Relaxed point defects in Ga2O3 (C2/m)

Each is one defect in a periodic cell, named by the atoms that it adds and removes. Nearby atoms may have rearranged, and its site needn't be the most stable one. Unless it was free, the lattice is the bulk crystal's, which may come from another functional.

Zn in place of one Ga atom (Ga31O48Zn, charge -1), relaxed in r2SCAN:
80
Lattice="7.5167 1.5195 -5.6365 -6.1286 7.5976 -0.0029 4.7404 7.5976 5.6423" pbc="T T T"
O 3.422 6.078 -5.283
Ga 5.317 3.044 -4.588
Ga 5.311 6.078 -4.594
O 7.168 3.089 -4.294
O 1.038 7.545 -4.295
Ga 8.201 4.535 -3.984
Ga 2.074 6.102 -3.978
Zn 2.104 9.116 -3.97
O 4.917 1.519 -3.44
O 4.92 4.57 -3.429
O 4.966 7.595 -3.435
O 2.568 3.039 -2.195
O 2.569 6.078 -2.2
O 8.683 7.601 -2.211
O 2.568 12.157 -2.212
O 2.617 9.119 -2.127
Ga 5.426 4.557 -1.666
Ga -0.697 6.074 -1.677
Ga 5.416 7.598 -1.658
Ga -0.685 9.118 -1.688
Ga 5.416 10.63 -1.661
O 0.304 4.558 -1.376
O 6.422 6.078 -1.377
O 0.297 7.593 -1.377
O 6.42 9.114 -1.369
O 0.299 10.641 -1.375
O 6.417 12.151 -1.367
Ga 8.333 6.074 -1.055
Ga 2.216 7.613 -1.054
Ga 2.216 10.626 -1.057
Ga 2.218 1.506 -1.036
Ga 2.211 4.563 -1.041
Ga 8.333 9.118 -1.044
O 4.097 4.566 -0.351
O -2.017 6.056 -0.364
O -2.008 9.141 -0.367
O 10.206 9.118 -0.363
O 4.079 13.661 -0.37
O 4.107 7.589 -0.326
O 4.105 10.643 -0.331
O -4.033 7.6 0.28
O 8.165 7.594 0.345
O 2.044 3.046 0.357
O 2.038 6.084 0.359
O 2.038 9.117 0.392
O 8.162 10.639 0.359
O 2.034 12.154 0.35
Ga -2.225 7.596 1.03
Ga -2.202 10.638 1.037
Ga 3.926 12.154 1.044
Ga 3.928 15.191 1.047
Ga 3.925 6.084 1.058
Ga 3.92 9.118 1.068
O -0.297 4.558 1.371
O 5.839 6.082 1.367
O -0.308 7.6 1.37
O 5.836 9.126 1.374
O -0.296 10.648 1.378
O 5.832 12.154 1.387
Ga 0.688 6.079 1.652
Ga 6.834 7.605 1.655
Ga 0.685 9.12 1.666
Ga 6.836 10.645 1.676
Ga 0.708 12.163 1.663
O 3.571 4.56 2.205
O 3.576 7.597 2.227
O -2.544 9.123 2.198
O 3.563 10.642 2.217
O 3.53 13.659 2.203
O 1.157 9.122 3.439
O 1.164 12.161 3.438
O 1.198 15.195 3.409
Ga 4.054 7.598 4.007
Ga 4.044 10.636 3.99
Ga -2.089 12.154 3.978
O 5.05 9.122 4.247
O -1.084 13.669 4.242
Ga 0.808 10.644 4.6
Ga 0.822 13.692 4.604
O 2.69 10.649 5.273

Zn in place of one Ga atom (Ga31O48Zn, charge +1, atomic moments summing to 1.8 μB), loosely relaxed in r2SCAN:
80
Lattice="7.5167 1.5195 -5.6365 -6.1286 7.5976 -0.0029 4.7404 7.5976 5.6423" pbc="T T T"
O 3.428 6.085 -5.285
Ga 5.28 3.048 -4.602
Ga 5.315 6.084 -4.594
O 7.186 3.081 -4.318
O 1.053 7.557 -4.305
Ga 8.225 4.568 -3.981
Ga 2.098 6.072 -3.98
Zn 2.128 9.117 -3.987
O 4.949 1.52 -3.44
O 4.944 4.563 -3.432
O 4.961 7.6 -3.43
O 2.563 3.037 -2.203
O 2.569 6.083 -2.206
O 8.689 7.599 -2.205
O 2.575 9.117 -2.155
O 2.565 12.149 -2.211
Ga 5.423 4.558 -1.66
Ga -0.69 6.073 -1.666
Ga 5.433 7.591 -1.656
Ga -0.698 9.115 -1.673
Ga 5.435 10.634 -1.658
O 0.305 4.556 -1.374
O 6.425 6.07 -1.358
O 0.317 7.6 -1.404
O 6.425 9.113 -1.364
O 0.312 10.633 -1.406
O 6.425 12.157 -1.371
Ga 8.332 6.077 -1.05
Ga 2.221 1.518 -1.039
Ga 2.211 4.561 -1.043
Ga 2.219 7.585 -1.024
Ga 8.33 9.119 -1.049
Ga 2.214 10.647 -1.027
O 4.093 4.559 -0.353
O -2.019 6.07 -0.363
O -2.018 9.131 -0.363
O 10.207 9.12 -0.351
O 4.08 13.67 -0.36
O 4.102 7.597 -0.341
O 4.099 10.634 -0.348
O -4.041 7.599 0.294
O 2.044 3.037 0.353
O 2.04 6.078 0.359
O 8.154 7.597 0.35
O 2.038 9.118 0.366
O 8.153 10.638 0.353
O 2.037 12.159 0.356
Ga -2.207 7.594 1.038
Ga -2.203 10.639 1.041
Ga 3.925 12.154 1.041
Ga 3.892 15.193 1.032
Ga 3.922 6.079 1.053
Ga 3.922 9.118 1.055
O -0.294 7.602 1.347
O -0.291 10.645 1.345
O -0.298 4.563 1.37
O 5.825 6.082 1.392
O 5.824 9.124 1.387
O 5.827 12.157 1.376
Ga 0.696 6.08 1.658
Ga 6.821 7.605 1.655
Ga 0.694 9.122 1.66
Ga 6.824 10.642 1.666
Ga 0.703 12.163 1.66
O 3.568 4.56 2.208
O 3.574 7.599 2.222
O -2.55 9.116 2.202
O 3.561 10.639 2.213
O 3.557 13.675 2.205
O 1.168 9.121 3.432
O 1.168 12.161 3.435
O 1.176 15.198 3.422
Ga 4.031 7.596 3.996
Ga 4.031 10.647 3.986
Ga -2.098 12.146 3.977
O 5.028 9.121 4.317
O -1.102 13.67 4.315
Ga 0.81 10.64 4.594
Ga 0.831 13.679 4.6
O 2.691 10.645 5.281

Zn in place of one Ga atom (Ga31O48Zn, atomic moments summing to 0.9 μB), loosely relaxed in r2SCAN:
80
Lattice="7.5167 1.5195 -5.6365 -6.1286 7.5976 -0.0029 4.7404 7.5976 5.6423" pbc="T T T"
O 3.423 6.077 -5.286
Ga 5.289 3.045 -4.597
Ga 5.314 6.078 -4.596
O 7.184 3.076 -4.319
O 1.053 7.559 -4.316
Ga 8.22 4.553 -3.985
Ga 2.088 6.08 -3.981
Zn 2.119 9.117 -3.973
O 4.941 1.517 -3.443
O 4.934 4.563 -3.434
O 4.963 7.595 -3.44
O 2.561 3.034 -2.204
O 2.568 6.08 -2.209
O 8.683 7.597 -2.21
O 2.565 12.151 -2.215
O 2.613 9.117 -2.149
Ga 5.422 4.557 -1.665
Ga -0.696 6.071 -1.675
Ga 5.417 7.594 -1.664
Ga -0.691 9.116 -1.679
Ga 5.417 10.63 -1.667
O 0.303 4.555 -1.38
O 6.418 6.075 -1.373
O 0.306 7.593 -1.411
O 6.414 9.113 -1.37
O 0.304 10.638 -1.407
O 6.414 12.15 -1.37
Ga 8.325 6.073 -1.056
Ga 8.322 9.114 -1.051
Ga 2.22 1.512 -1.039
Ga 2.208 4.559 -1.048
Ga 2.209 7.597 -1.046
Ga 2.206 10.637 -1.046
O 4.091 4.561 -0.356
O -2.02 6.059 -0.367
O -2.014 9.134 -0.369
O 10.202 9.116 -0.355
O 4.077 13.667 -0.365
O 4.097 7.593 -0.34
O 4.094 10.636 -0.345
O -4.037 7.598 0.291
O 8.152 7.595 0.347
O 2.031 12.156 0.349
O 2.045 3.039 0.351
O 2.037 6.079 0.354
O 2.034 9.114 0.369
O 8.152 10.635 0.354
Ga -2.212 7.594 1.03
Ga -2.199 10.637 1.037
Ga 3.918 12.151 1.041
Ga 3.899 15.188 1.04
Ga 3.921 6.079 1.051
Ga 3.915 9.116 1.058
O -0.296 4.556 1.368
O 5.826 6.077 1.381
O -0.299 7.598 1.352
O 5.821 9.122 1.383
O -0.293 10.645 1.361
O 5.824 12.156 1.379
Ga 0.691 6.078 1.652
Ga 6.816 7.6 1.651
Ga 0.688 9.119 1.66
Ga 6.822 10.641 1.667
Ga 0.704 12.161 1.661
O 3.566 4.559 2.204
O 3.573 7.595 2.223
O -2.548 9.118 2.192
O 3.558 10.637 2.212
O 3.54 13.666 2.201
O 1.16 9.116 3.434
O 1.16 12.158 3.437
O 1.178 15.194 3.414
Ga 4.036 7.595 3.999
Ga 4.035 10.64 3.983
Ga -2.098 12.146 3.973
O 5.033 9.119 4.292
O -1.101 13.667 4.295
Ga 0.804 10.638 4.592
Ga 0.826 13.681 4.602
O 2.69 10.64 5.277

One O vacancy (Ga32O47), loosely relaxed in r2SCAN:
79
Lattice="7.5167 1.5195 -5.6365 -6.1286 7.5976 -0.0029 4.7404 7.5976 5.6423" pbc="T T T"
O 3.421 6.059 -5.284
Ga 5.332 3.055 -4.564
Ga 5.305 6.09 -4.573
O 7.236 3.052 -4.275
O 1.102 7.599 -4.261
Ga 8.224 4.573 -3.975
Ga 2.09 6.077 -3.974
Ga 2.091 9.125 -3.98
O 4.977 1.526 -3.428
O 4.955 4.572 -3.423
O 4.949 7.606 -3.43
O 2.552 3.034 -2.217
O 2.541 6.072 -2.201
O 8.636 7.637 -2.191
O 2.534 9.13 -2.205
O 2.534 12.193 -2.202
Ga -0.694 6.084 -1.659
Ga -0.68 9.158 -1.651
Ga 5.425 13.568 -1.654
Ga 5.435 4.662 -1.646
Ga 5.493 7.852 -1.644
Ga 5.494 10.384 -1.646
O 0.29 4.551 -1.373
O 6.402 6.213 -1.363
O 0.291 7.612 -1.354
O 0.29 10.702 -1.376
O 6.403 12.026 -1.365
Ga 2.216 7.6 -1.053
Ga 2.209 10.656 -1.054
Ga 2.212 1.519 -1.05
Ga 2.203 4.556 -1.044
Ga 8.306 6.094 -1.033
Ga 8.477 9.118 -1.006
O 4.088 4.569 -0.352
O -2.045 6.072 -0.364
O 4.083 7.602 -0.35
O -2.038 9.119 -0.362
O 4.079 10.637 -0.353
O 4.079 13.683 -0.354
O 10.287 9.11 -0.338
O 2.037 3.037 0.35
O -4.106 7.592 0.335
O 2.029 6.081 0.361
O 8.171 7.64 0.353
O 2.015 9.12 0.357
O 8.17 10.595 0.354
O 2.027 12.174 0.358
Ga 3.927 6.077 1.039
Ga -2.229 7.595 1.041
Ga 3.905 9.111 1.032
Ga 3.921 12.145 1.032
Ga -2.211 10.628 1.06
Ga 3.945 15.188 1.067
O 5.847 9.117 1.267
O -0.299 4.563 1.364
O 5.837 6.073 1.379
O -0.322 7.597 1.412
O -0.301 10.634 1.375
O 5.83 12.159 1.37
Ga 0.687 6.084 1.652
Ga 6.819 7.598 1.655
Ga 0.684 9.113 1.654
Ga 6.815 10.637 1.657
Ga 0.698 12.149 1.666
O 3.562 4.551 2.212
O 3.581 7.591 2.213
O -2.567 9.108 2.204
O 3.567 10.625 2.206
O 3.565 13.672 2.207
O 1.125 9.077 3.445
O 1.166 12.126 3.44
O 1.152 15.187 3.424
Ga 4.098 7.549 3.973
Ga 4.036 10.623 3.985
O 5.05 9.103 4.24
O -1.091 13.597 4.265
Ga 0.792 10.619 4.6
Ga 0.814 13.657 4.588
O 2.691 10.613 5.286

One O vacancy (Ga32O47, charge +1, atomic moments summing to 0.6 μB), relaxed in r2SCAN:
79
Lattice="7.5167 1.5195 -5.6365 -6.1286 7.5976 -0.0029 4.7404 7.5976 5.6423" pbc="T T T"
O 3.429 6.08 -5.282
Ga 5.324 3.041 -4.602
Ga 5.31 6.078 -4.594
O 7.238 3.024 -4.238
O 1.108 7.615 -4.247
Ga 8.221 4.554 -3.966
Ga 2.091 6.084 -3.978
Ga 2.139 9.116 -3.937
O 4.941 1.53 -3.44
O 4.954 4.557 -3.437
O 4.933 7.611 -3.431
O 2.578 3.025 -2.21
O 2.548 6.076 -2.189
O 8.711 7.605 -2.192
O 2.555 12.16 -2.182
Ga 5.427 4.56 -1.668
Ga -0.695 6.078 -1.66
Ga 5.442 7.595 -1.667
Ga -0.722 9.123 -1.676
Ga 5.446 10.633 -1.669
O 0.298 4.553 -1.383
O 6.429 6.077 -1.364
O 0.323 7.618 -1.404
O 6.439 9.113 -1.38
O 0.325 10.626 -1.406
O 6.435 12.15 -1.378
Ga 2.198 1.513 -1.043
Ga 2.204 4.517 -1.049
Ga 8.339 6.113 -1.025
Ga 8.348 9.132 -1.041
Ga 2.156 7.466 -0.926
Ga 2.158 10.775 -0.915
O 4.096 4.562 -0.356
O -2.023 6.081 -0.35
O 4.053 7.627 -0.405
O -2.028 9.123 -0.352
O 10.23 9.122 -0.358
O 4.058 10.607 -0.402
O 4.099 13.672 -0.341
O 2.018 9.119 0.243
O -4.081 7.598 0.342
O 8.175 10.643 0.342
O 2.037 3.032 0.357
O 2.031 6.038 0.389
O 8.175 7.605 0.359
O 2.034 12.196 0.403
Ga -2.197 7.595 1.029
Ga 3.946 9.116 1.023
Ga -2.207 10.628 1.046
Ga 3.934 15.213 1.046
Ga 3.93 6.057 1.068
Ga 3.942 12.183 1.073
O -0.279 7.596 1.35
O -0.283 10.638 1.348
O -0.303 4.551 1.39
O 5.827 6.098 1.369
O 5.843 9.121 1.353
O 5.843 12.153 1.369
Ga 0.709 9.119 1.646
Ga 0.683 6.065 1.692
Ga 6.845 7.608 1.671
Ga 6.85 10.635 1.658
Ga 0.672 12.173 1.696
O 3.576 4.541 2.213
O 3.555 7.606 2.177
O -2.586 9.1 2.204
O 3.56 10.631 2.173
O 3.581 13.697 2.213
O 1.193 9.123 3.414
O 1.19 12.161 3.446
O 1.186 15.193 3.44
Ga 4.042 7.599 3.963
Ga 4.034 10.633 3.958
Ga -2.084 12.15 3.985
O 5.036 9.12 4.249
O -1.094 13.674 4.252
Ga 0.827 10.636 4.593
Ga 0.813 13.676 4.601
O 2.715 10.635 5.282
